Relaxed crystal structures

CeCo3Cu2 (P6/mmm), relaxed in r2SCAN:
{"group": "P6/mmm", "cell": {"a": 4.911, "c": 4.099}, "sites": [["Ce", "1a", 0, 0, 0], ["Co", "3g", 0.5, 0, 0.5], ["Cu", "2c", "1/3", "2/3", 0]]}

Mn2Co3Al (P-3m1), relaxed in r2SCAN:
{"group": "P-3m1", "cell": {"a": 4.003, "c": 9.832}, "sites": [["Mn", "1a", 0, 0, 0], ["Mn", "1b", 0, 0, 0.5], ["Mn", "2d", "1/3", "2/3", 0.1689], ["Co", "2c", 0, 0, 0.2482], ["Co", "2d", "1/3", "2/3", 0.4175], ["Co", "2d", "1/3", "2/3", 0.9183], ["Al", "2d", "1/3", "2/3", 0.6662]]}
